Relaxed structures from a DFT study of one Mn atom on free-standing monolayer 1H-MoSe2 with two Se vacancies, one in each face and as close as they can be

They can include metastable forms and reference structures, such as a clean host or a free molecule. Learned potentials proposed many of the starting structures, and made any amorphous part.

A slab (MnMo27Se52, net moment 1 μB), relaxed in r2SCAN+rVV10:
80
Lattice="14.8664 8.5831 0 -14.8664 8.5831 0 0 0 17" pbc="T T F"
Se -1.654 2.845 6.644
Se 11.581 8.605 6.641
Se 1.554 2.703 6.71
Se -4.976 2.883 6.671
Se 4.91 2.862 6.692
Se -9.923 5.738 6.68
Se -3.316 5.734 6.68
Se -0.017 5.708 6.688
Se 3.26 5.677 6.696
Se 6.585 5.733 6.687
Se -6.62 5.751 6.679
Se 9.922 5.758 6.686
Se -11.654 8.576 6.664
Se -8.291 8.608 6.683
Se -4.96 8.623 6.689
Se -1.663 8.612 6.688
Se 1.629 8.594 6.69
Se 4.925 8.583 6.689
Se 8.249 8.602 6.679
Se -6.619 11.473 6.688
Se -3.278 11.52 6.696
Se -0.014 11.5 6.694
Se 3.272 11.477 6.685
Se 6.584 11.456 6.679
Se 1.614 14.412 6.671
Se -1.553 14.488 6.713
Mo -1.622 0.942 8.28
Mo -6.627 3.836 8.333
Mo -3.32 3.811 8.327
Mo -0.049 3.775 8.333
Mo 3.24 3.754 8.349
Mo 6.58 3.826 8.343
Mo -11.577 6.696 8.343
Mo -8.275 6.697 8.337
Mo -4.963 6.7 8.337
Mo -1.665 6.686 8.338
Mo 1.625 6.67 8.343
Mo 4.92 6.665 8.343
Mo 8.252 6.697 8.337
Mo 11.579 6.752 8.332
Mo -13.358 9.287 8.343
Mo -9.962 9.54 8.34
Mo 6.59 9.546 8.337
Mo -6.628 9.562 8.34
Mo -3.303 9.588 8.343
Mo -0.014 9.571 8.345
Mo 3.279 9.559 8.341
Mo 9.913 9.566 8.326
Mo -4.956 12.439 8.343
Mo 4.937 12.417 8.338
Mo -1.623 12.5 8.35
Mo 1.63 12.46 8.343
Mo 0.147 15.538 8.351
Se 1.543 2.695 9.987
Se -1.656 2.804 9.993
Se -4.977 2.882 9.984
Se 4.918 2.859 9.996
Se -9.917 5.736 9.998
Se -6.619 5.747 9.991
Se -3.316 5.726 9.989
Se -0.023 5.703 9.989
Se 3.261 5.684 9.996
Se 6.59 5.737 9.995
Se 9.924 5.766 9.989
Se -11.641 8.574 10.014
Se -8.29 8.605 9.994
Se -4.962 8.618 9.991
Se -1.664 8.606 9.996
Se 1.631 8.594 9.996
Se 4.93 8.587 9.991
Se 8.258 8.606 9.988
Se 11.616 8.629 9.99
Se -6.618 11.471 9.995
Se -3.284 11.516 9.996
Se -0.01 11.495 9.998
Se 3.277 11.477 9.995
Se 6.589 11.457 9.991
Se 1.627 14.401 10.016
Se -1.557 14.497 9.985
Mn -0.3 0.252 10.359

A slab (MnMo27Se52, net moment 1 μB), relaxed in r2SCAN+rVV10:
80
Lattice="14.8664 8.5831 0 -14.8664 8.5831 0 0 0 17" pbc="T T F"
Se -1.601 2.79 6.711
Se 1.599 2.79 6.711
Se -4.941 2.86 6.726
Se 4.939 2.86 6.726
Se -9.935 5.743 6.732
Se -6.611 5.731 6.728
Se -3.294 5.703 6.728
Se -0.001 5.704 6.731
Se 3.292 5.703 6.728
Se 6.608 5.731 6.728
Se 9.933 5.743 6.732
Se -11.659 8.585 6.712
Se -8.289 8.595 6.728
Se -4.957 8.591 6.732
Se -1.652 8.589 6.729
Se 1.65 8.589 6.729
Se 4.954 8.591 6.732
Se 8.287 8.595 6.728
Se 11.656 8.585 6.712
Se -6.607 11.453 6.728
Se -3.287 11.475 6.729
Se -0.001 11.47 6.727
Se 3.285 11.475 6.729
Se 6.605 11.453 6.729
Se -1.61 14.397 6.712
Se 1.608 14.397 6.712
Mo -1.514 0.882 8.364
Mo 1.511 0.882 8.364
Mo -6.602 3.819 8.383
Mo -3.28 3.783 8.379
Mo -0.001 3.775 8.381
Mo 3.277 3.783 8.379
Mo 6.6 3.819 8.383
Mo -11.606 6.707 8.382
Mo -8.273 6.687 8.382
Mo -4.949 6.673 8.383
Mo -1.65 6.671 8.382
Mo 1.647 6.671 8.382
Mo 4.947 6.673 8.383
Mo 8.271 6.687 8.382
Mo 11.603 6.707 8.382
Mo -9.96 9.543 8.38
Mo -6.622 9.544 8.383
Mo 6.619 9.544 8.384
Mo 9.957 9.543 8.38
Mo -3.299 9.556 8.384
Mo -0.001 9.551 8.383
Mo 3.297 9.556 8.384
Mo -4.947 12.415 8.383
Mo -1.631 12.447 8.38
Mo 1.629 12.447 8.38
Mo 4.945 12.415 8.383
Mo -0.001 15.427 8.365
Se -1.605 2.765 10.038
Se 1.603 2.765 10.038
Se -4.941 2.86 10.034
Se 4.939 2.86 10.034
Se -9.935 5.743 10.034
Se -6.611 5.731 10.037
Se -3.294 5.701 10.035
Se -0.001 5.704 10.033
Se 3.291 5.701 10.035
Se 6.609 5.731 10.037
Se 9.932 5.743 10.034
Se -11.679 8.602 10.038
Se -8.291 8.596 10.036
Se -4.957 8.591 10.034
Se -1.652 8.588 10.038
Se 1.65 8.588 10.038
Se 4.955 8.591 10.034
Se 8.289 8.596 10.036
Se 11.676 8.602 10.038
Se -6.607 11.454 10.038
Se -3.285 11.476 10.036
Se -0.001 11.469 10.035
Se 3.283 11.476 10.036
Se 6.605 11.454 10.038
Se -1.587 14.407 10.039
Se 1.584 14.407 10.039
Mn -0.001 0.012 10.289

A slab (MnMo27Se52, net moment 3 μB), relaxed in r2SCAN+rVV10:
80
Lattice="14.8664 8.5831 0 -14.8664 8.5831 0 0 0 17" pbc="T T F"
Se -11.34 8.494 6.691
Se 11.333 8.495 6.69
Se -6.569 5.709 6.843
Se -3.278 5.675 6.849
Se 3.274 5.674 6.849
Se 6.566 5.708 6.843
Se 9.869 5.696 6.844
Se -0.001 5.77 6.782
Se -8.149 8.559 6.831
Se -4.889 8.583 6.84
Se -1.637 8.605 6.847
Se 1.634 8.605 6.847
Se 4.886 8.581 6.84
Se 8.144 8.558 6.83
Se -9.883 11.418 6.844
Se -6.59 11.433 6.84
Se 6.588 11.432 6.84
Se 9.879 11.418 6.844
Se -3.265 11.505 6.846
Se 3.264 11.502 6.846
Se 4.996 14.278 6.844
Se -1.623 2.726 6.872
Se 1.621 2.722 6.875
Se -0.001 11.52 6.85
Se -1.58 14.505 6.886
Se 1.585 14.497 6.881
Mn -0.006 1.461 8.5
Mo -3.319 3.757 8.5
Mo 3.316 3.756 8.5
Mo -0.002 3.975 8.5
Mo -11.494 6.705 8.5
Mo -8.209 6.664 8.5
Mo -4.911 6.667 8.5
Mo -1.63 6.673 8.5
Mo 1.627 6.672 8.5
Mo 4.908 6.665 8.5
Mo 8.206 6.664 8.5
Mo 11.491 6.708 8.5
Mo -12.71 9.344 8.5
Mo 12.7 9.353 8.5
Mo -9.782 9.5 8.5
Mo -6.537 9.524 8.5
Mo 6.533 9.523 8.5
Mo 9.776 9.5 8.5
Mo -3.267 9.576 8.5
Mo -0.001 9.585 8.5
Mo 3.264 9.575 8.5
Mo -8.254 12.382 8.5
Mo -4.957 12.392 8.5
Mo 4.955 12.392 8.5
Mo 8.25 12.384 8.5
Mo -1.628 12.507 8.5
Mo 1.628 12.504 8.5
Mo 0.014 15.622 8.5
Se -1.624 2.726 10.127
Se 1.62 2.723 10.125
Se -0.001 11.52 10.15
Se -1.58 14.505 10.114
Se 1.585 14.497 10.12
Se -6.569 5.709 10.157
Se -3.278 5.675 10.151
Se 3.274 5.674 10.151
Se 6.566 5.708 10.157
Se 9.869 5.696 10.156
Se -0.001 5.77 10.218
Se -8.148 8.559 10.17
Se -4.889 8.583 10.16
Se -1.637 8.605 10.153
Se 1.634 8.605 10.153
Se 4.886 8.581 10.16
Se 8.144 8.558 10.17
Se -9.882 11.418 10.157
Se -6.59 11.433 10.16
Se 6.588 11.432 10.16
Se 9.879 11.418 10.156
Se -3.265 11.505 10.154
Se 3.264 11.502 10.154
Se 4.996 14.278 10.156
Se -11.34 8.494 10.31
Se 11.333 8.495 10.31
